Relaxed structures: Pa-3 MgSe2(110) on F-43m ZnS(110)

1 cell of MgSe2(110) on 3 of ZnS(110), with [001] along [1-1-2]; the film is strained by +2.1% and +2.1% in the plane and −1.1% along its normal. The learned potential PET-MAD placed the film on the substrate, for up to three pairs of terminations. DFT then relaxed up to 6 Å on each side of the interface, with the rest of the substrate held and the rest of the film rigid, and the same atoms of each slab alone.

The strained slab of Pa-3 MgSe2(110) alone (16 Mg and 32 Se atoms), relaxed in r2SCAN+rVV10:
48
Lattice="3.7975 5.3705 0 -7.595 5.3705 0 0 0 32" pbc="T T F"
Se -4.307 4.623 7.085
Se 0.368 1.606 8.027
Se -0.226 3.943 8.079
Mg -1.824 8.167 8.405
Mg 1.926 5.56 8.527
Se -3.444 5.953 8.893
Se 0.41 7.436 9.443
Mg -5.695 6.748 10.239
Mg -1.756 4.185 10.274
Se 2.66 3.997 10.428
Se -2.56 9.482 10.501
Se -0.321 6.227 11.382
Se -0.331 2.195 11.628
Se -3.335 4.309 12.576
Mg 1.965 5.439 12.648
Se -4.139 6.555 12.584
Mg -1.838 8.101 12.68
Se 0.449 3.305 13.592
Se -3.344 10.018 13.904
Mg -1.841 4.086 14.876
Mg -5.639 6.771 14.87
Se -1.139 6.756 14.874
Se 1.25 6.782 14.875
Se -4.133 8.887 15.846
Se -4.136 4.86 16.155
Se 0.44 1.606 17.125
Se -0.328 3.874 17.125
Mg 1.954 5.421 17.126
Mg -1.842 8.111 17.13
Se -3.349 5.99 18.097
Se 0.453 7.333 18.409
Mg -1.842 4.085 19.375
Se 2.659 4.071 19.378
Mg -5.639 6.771 19.381
Se -2.547 9.468 19.38
Se -0.323 6.217 20.38
Se -0.331 2.195 20.616
Se -4.085 6.548 21.506
Se -3.434 4.261 21.585
Mg 2.02 5.528 21.703
Mg -1.838 8.059 21.742
Se 0.586 3.291 22.56
Se -3.358 9.893 23.095
Mg -1.693 4.1 23.466
Mg -5.596 6.796 23.567
Se 1.295 6.904 23.906
Se -1.109 6.68 23.954
Se -4.343 8.652 24.906
